Relaxed structures from a DFT study of Nb(CO)4 adsorbed on Si-terminated NbSi2(10-12)

They can include metastable forms and reference structures, such as a clean host or a free molecule. Learned potentials proposed many of the starting structures, and made any amorphous part.

A slab (C4Nb28O4Si60), relaxed in rev-vdW-DF2 with the first 45 atoms held:
96
Lattice="14.3393 0 0 -4.658 10.7008 0 0 0 25" pbc="T T F"
Si 10.837 1.617 6
Si 6.56 2.243 6.037
Si -0.275 5.184 6
Si 9.787 5.81 6.037
Si 2.952 8.751 6
Si -1.325 9.377 6.037
Si 13.782 0.504 6.487
Si 2.67 4.071 6.487
Si 5.897 7.638 6.487
Nb 8.364 0.541 6.881
Si 4.105 1.081 6.863
Nb 11.592 4.108 6.881
Si 7.332 4.648 6.863
Nb 0.479 7.674 6.881
Si 10.559 8.215 6.863
Nb 0.284 2.986 7.313
Nb 3.511 6.553 7.313
Nb 6.738 10.12 7.313
Nb 1.702 0.082 7.744
Nb 4.929 3.648 7.744
Nb 8.156 7.215 7.744
Si 9.119 3.031 7.763
Si -1.993 6.598 7.763
Si 1.234 10.165 7.763
Si 12.238 1.901 8.138
Si 1.126 5.468 8.138
Si 4.353 9.035 8.138
Si 6.803 2.023 8.588
Si 2.526 2.649 8.626
Si 10.03 5.59 8.588
Si 5.753 6.216 8.626
Si -1.082 9.157 8.588
Si 8.981 9.783 8.626
Si 9.748 0.911 9.076
Si -1.364 4.478 9.076
Si 1.863 8.045 9.076
Nb 4.331 0.947 9.47
Si 0.071 1.487 9.451
Nb 7.558 4.514 9.47
Si 3.298 5.054 9.451
Nb 10.785 8.081 9.47
Si 6.525 8.621 9.451
Nb 10.589 3.393 9.901
Nb -0.523 6.96 9.901
Nb 2.704 10.526 9.901
Nb 12.001 0.503 10.32
Si 5.093 3.434 10.33
Nb 0.903 4.067 10.335
Si 8.305 6.989 10.327
Nb 4.113 7.614 10.319
Si -2.782 10.564 10.35
Si 8.235 2.324 10.704
Si 11.444 5.875 10.709
Si 0.321 9.411 10.729
Si 2.745 2.381 11.244
Si 12.84 3.073 11.182
Si 5.957 5.979 11.246
Si 1.727 6.61 11.15
Si 9.162 9.548 11.211
Si 4.957 10.178 11.158
Si 5.791 1.32 11.545
Si 8.919 4.902 11.717
Si -2.204 8.454 11.66
Nb 0.309 1.386 12.046
Nb 3.535 4.941 12.041
Si 2.537 9.026 12.026
Nb 6.739 8.5 12.065
Si 10.479 1.902 12.212
Si -0.64 5.425 12.209
Nb 6.583 3.758 12.435
Nb 9.81 7.341 12.418
Nb 3.409 0.146 12.559
Nb 7.996 0.911 12.858
Nb 11.186 4.444 12.853
Nb 0.04 8.091 12.939
Si 12.301 0.223 12.953
Si 1.168 3.819 12.975
Si 4.326 7.409 12.977
Si 7.389 6.198 13.232
Si -3.789 9.805 13.192
Si 4.104 2.733 13.298
Si -2.205 6.777 13.539
Si 12.777 2.587 13.589
Si 8.942 3.303 13.59
Si 1.816 6.311 13.569
Si 5.031 9.837 13.592
Si 5.672 0.991 13.919
C 0.287 9.942 14.066
O -0.96 9.581 14.393
Nb 2.482 8.968 14.626
C 3.899 7.862 15.701
C 3.037 10.517 15.946
C 1.197 8.166 16.122
O 4.631 7.246 16.356
O 8.013 0.599 16.736
O 0.506 7.763 16.949

A slab (C4Nb28O4Si60), relaxed in rev-vdW-DF2 with the first 45 atoms held:
96
Lattice="14.3393 0 0 -4.658 10.7008 0 0 0 25" pbc="T T F"
Si 10.837 1.617 6
Si 6.56 2.243 6.037
Si -0.275 5.184 6
Si 9.787 5.81 6.037
Si 2.952 8.751 6
Si -1.325 9.377 6.037
Si 13.782 0.504 6.487
Si 2.67 4.071 6.487
Si 5.897 7.638 6.487
Nb 8.364 0.541 6.881
Si 4.105 1.081 6.863
Nb 11.592 4.108 6.881
Si 7.332 4.648 6.863
Nb 0.479 7.674 6.881
Si 10.559 8.215 6.863
Nb 0.284 2.986 7.313
Nb 3.511 6.553 7.313
Nb 6.738 10.12 7.313
Nb 1.702 0.082 7.744
Nb 4.929 3.648 7.744
Nb 8.156 7.215 7.744
Si 9.119 3.031 7.763
Si -1.993 6.598 7.763
Si 1.234 10.165 7.763
Si 12.238 1.901 8.138
Si 1.126 5.468 8.138
Si 4.353 9.035 8.138
Si 6.803 2.023 8.588
Si 2.526 2.649 8.626
Si 10.03 5.59 8.588
Si 5.753 6.216 8.626
Si -1.082 9.157 8.588
Si 8.981 9.783 8.626
Si 9.748 0.911 9.076
Si -1.364 4.478 9.076
Si 1.863 8.045 9.076
Nb 4.331 0.947 9.47
Si 0.071 1.487 9.451
Nb 7.558 4.514 9.47
Si 3.298 5.054 9.451
Nb 10.785 8.081 9.47
Si 6.525 8.621 9.451
Nb 10.589 3.393 9.901
Nb -0.523 6.96 9.901
Nb 2.704 10.526 9.901
Nb 12.001 0.488 10.327
Si 5.091 3.432 10.324
Nb 0.892 4.06 10.297
Si 8.29 6.981 10.299
Nb 4.109 7.628 10.302
Si -2.783 10.574 10.372
Si 8.224 2.3 10.699
Si 11.461 5.861 10.708
Si 0.357 9.414 10.709
Si 9.258 9.571 11.057
Si 2.691 2.435 11.225
Si 12.848 3.027 11.183
Si 1.714 6.637 11.185
Si 4.953 10.177 11.161
Si 5.942 6.016 11.267
Si 5.757 1.294 11.667
Si 8.944 4.88 11.697
Si -2.185 8.493 11.693
Nb 3.517 4.966 12.049
Nb 0.283 1.312 12.076
Nb 6.819 8.523 12.074
Si 10.369 1.948 12.164
Si -0.635 5.47 12.192
Si 2.575 9.007 12.203
Nb 6.612 3.777 12.392
Nb 9.778 7.302 12.375
Nb 3.436 0.256 12.454
Nb 11.204 4.419 12.834
Nb 7.973 0.893 12.862
Si 1.103 3.82 12.925
Si 4.431 7.419 12.941
Nb 0.057 8.05 12.89
Si 12.098 0.382 13.005
Si 4.305 2.702 13.049
Si 7.439 6.159 13.215
Si 9.144 9.549 13.429
Si 12.9 2.695 13.619
Si 8.93 3.325 13.637
Si 1.707 6.224 13.599
Si -2.252 6.701 13.626
Si 5.058 9.876 13.582
Si 1.121 10.431 13.611
C 2.729 1.027 14.319
Nb -2.85 9.135 14.34
O 2.52 1.663 15.287
C 10.735 7.691 15.649
C -1.238 9.215 15.721
C -3.931 10.28 15.734
O 10.297 6.954 16.429
O 0.133 0.161 16.535
O -0.45 9.257 16.562

A slab (C4Nb28O4Si60), relaxed in rev-vdW-DF2 with the first 45 atoms held:
96
Lattice="14.3393 0 0 -4.658 10.7008 0 0 0 25" pbc="T T F"
Si 10.837 1.617 6
Si 6.56 2.243 6.037
Si -0.275 5.184 6
Si 9.787 5.81 6.037
Si 2.952 8.751 6
Si -1.325 9.377 6.037
Si 13.782 0.504 6.487
Si 2.67 4.071 6.487
Si 5.897 7.638 6.487
Nb 8.364 0.541 6.881
Si 4.105 1.081 6.863
Nb 11.592 4.108 6.881
Si 7.332 4.648 6.863
Nb 0.479 7.674 6.881
Si 10.559 8.215 6.863
Nb 0.284 2.986 7.313
Nb 3.511 6.553 7.313
Nb 6.738 10.12 7.313
Nb 1.702 0.082 7.744
Nb 4.929 3.648 7.744
Nb 8.156 7.215 7.744
Si 9.119 3.031 7.763
Si -1.993 6.598 7.763
Si 1.234 10.165 7.763
Si 12.238 1.901 8.138
Si 1.126 5.468 8.138
Si 4.353 9.035 8.138
Si 6.803 2.023 8.588
Si 2.526 2.649 8.626
Si 10.03 5.59 8.588
Si 5.753 6.216 8.626
Si -1.082 9.157 8.588
Si 8.981 9.783 8.626
Si 9.748 0.911 9.076
Si -1.364 4.478 9.076
Si 1.863 8.045 9.076
Nb 4.331 0.947 9.47
Si 0.071 1.487 9.451
Nb 7.558 4.514 9.47
Si 3.298 5.054 9.451
Nb 10.785 8.081 9.47
Si 6.525 8.621 9.451
Nb 10.589 3.393 9.901
Nb -0.523 6.96 9.901
Nb 2.704 10.526 9.901
Nb 11.996 0.488 10.329
Si 5.099 3.427 10.317
Nb 0.896 4.048 10.337
Si 8.309 6.98 10.311
Nb 4.121 7.635 10.296
Si -2.77 10.567 10.346
Si 8.209 2.302 10.713
Si 11.467 5.85 10.713
Si 0.328 9.446 10.734
Si 1.713 6.618 11.14
Si 9.223 9.555 11.121
Si 2.781 2.45 11.179
Si 12.849 3.051 11.232
Si 5.972 6.011 11.234
Si 4.948 10.177 11.156
Si 8.932 4.862 11.719
Si -2.187 8.445 11.702
Si 5.619 1.341 11.791
Nb 0.34 1.318 12.047
Nb 3.571 5 12.001
Nb 6.777 8.51 12.067
Si 10.4 1.922 12.157
Si -0.661 5.465 12.239
Si 2.569 9.062 12.209
Nb 6.556 3.772 12.426
Nb 9.792 7.275 12.382
Nb 3.258 0.267 12.542
Nb 7.937 0.896 12.858
Nb 11.216 4.425 12.87
Si 4.397 7.49 12.92
Nb 0.077 8.034 12.876
Si 12.255 0.325 12.997
Si 1.316 3.955 12.963
Si 7.406 6.162 13.213
Si 4.031 2.756 13.294
Si 2.018 6.5 13.543
Si 9.518 9.562 13.505
Si 8.909 3.286 13.613
Si -2.196 6.846 13.617
Si 5.097 9.949 13.572
Si 1.047 10.407 13.64
Si 12.968 2.613 13.72
C 1.214 0.143 13.751
O -2.336 10.67 14.49
Nb 1.539 2.105 14.766
C 0.892 3.879 15.679
C 0.119 1.362 16.134
C 3.143 2.339 16.152
O 0.561 4.824 16.263
O 13.704 0.932 16.894
O 3.978 2.482 16.932

A slab (C4Nb28O4Si60), relaxed in rev-vdW-DF2 with the first 45 atoms held:
96
Lattice="14.3393 0 0 -4.658 10.7008 0 0 0 25" pbc="T T F"
Si 10.837 1.617 6
Si 6.56 2.243 6.037
Si -0.275 5.184 6
Si 9.787 5.81 6.037
Si 2.952 8.751 6
Si -1.325 9.377 6.037
Si 13.782 0.504 6.487
Si 2.67 4.071 6.487
Si 5.897 7.638 6.487
Nb 8.364 0.541 6.881
Si 4.105 1.081 6.863
Nb 11.592 4.108 6.881
Si 7.332 4.648 6.863
Nb 0.479 7.674 6.881
Si 10.559 8.215 6.863
Nb 0.284 2.986 7.313
Nb 3.511 6.553 7.313
Nb 6.738 10.12 7.313
Nb 1.702 0.082 7.744
Nb 4.929 3.648 7.744
Nb 8.156 7.215 7.744
Si 9.119 3.031 7.763
Si -1.993 6.598 7.763
Si 1.234 10.165 7.763
Si 12.238 1.901 8.138
Si 1.126 5.468 8.138
Si 4.353 9.035 8.138
Si 6.803 2.023 8.588
Si 2.526 2.649 8.626
Si 10.03 5.59 8.588
Si 5.753 6.216 8.626
Si -1.082 9.157 8.588
Si 8.981 9.783 8.626
Si 9.748 0.911 9.076
Si -1.364 4.478 9.076
Si 1.863 8.045 9.076
Nb 4.331 0.947 9.47
Si 0.071 1.487 9.451
Nb 7.558 4.514 9.47
Si 3.298 5.054 9.451
Nb 10.785 8.081 9.47
Si 6.525 8.621 9.451
Nb 10.589 3.393 9.901
Nb -0.523 6.96 9.901
Nb 2.704 10.526 9.901
Nb 12.001 0.488 10.327
Si 5.091 3.431 10.324
Nb 0.892 4.06 10.296
Si 8.289 6.981 10.298
Nb 4.109 7.627 10.302
Si -2.783 10.574 10.372
Si 8.224 2.3 10.699
Si 11.461 5.861 10.708
Si 0.357 9.414 10.709
Si 9.258 9.571 11.057
Si 2.693 2.436 11.225
Si 12.848 3.027 11.182
Si 1.714 6.637 11.185
Si 4.953 10.177 11.161
Si 5.942 6.016 11.267
Si 5.755 1.295 11.668
Si 8.944 4.879 11.697
Si -2.186 8.493 11.694
Nb 3.517 4.965 12.049
Nb 0.283 1.312 12.076
Nb 6.818 8.522 12.074
Si 10.369 1.947 12.165
Si -0.635 5.469 12.191
Si 2.574 9.007 12.203
Nb 6.611 3.776 12.392
Nb 9.777 7.301 12.374
Nb 3.433 0.256 12.455
Nb 11.203 4.419 12.834
Nb 7.972 0.893 12.862
Si 1.101 3.822 12.923
Si 4.43 7.418 12.941
Nb 0.058 8.05 12.889
Si 12.099 0.382 13.005
Si 4.304 2.7 13.055
Si 7.439 6.158 13.215
Si 9.144 9.548 13.429
Si 12.901 2.696 13.619
Si 8.93 3.324 13.637
Si 1.708 6.225 13.599
Si -2.252 6.703 13.623
Si 5.056 9.875 13.582
Si 1.12 10.43 13.611
C 2.694 1.029 14.307
Nb -2.852 9.133 14.343
O 2.466 1.67 15.269
C 10.753 7.677 15.651
C -1.242 9.231 15.726
C -3.945 10.258 15.744
O 10.326 6.934 16.431
O 0.112 0.127 16.549
O -0.456 9.28 16.568
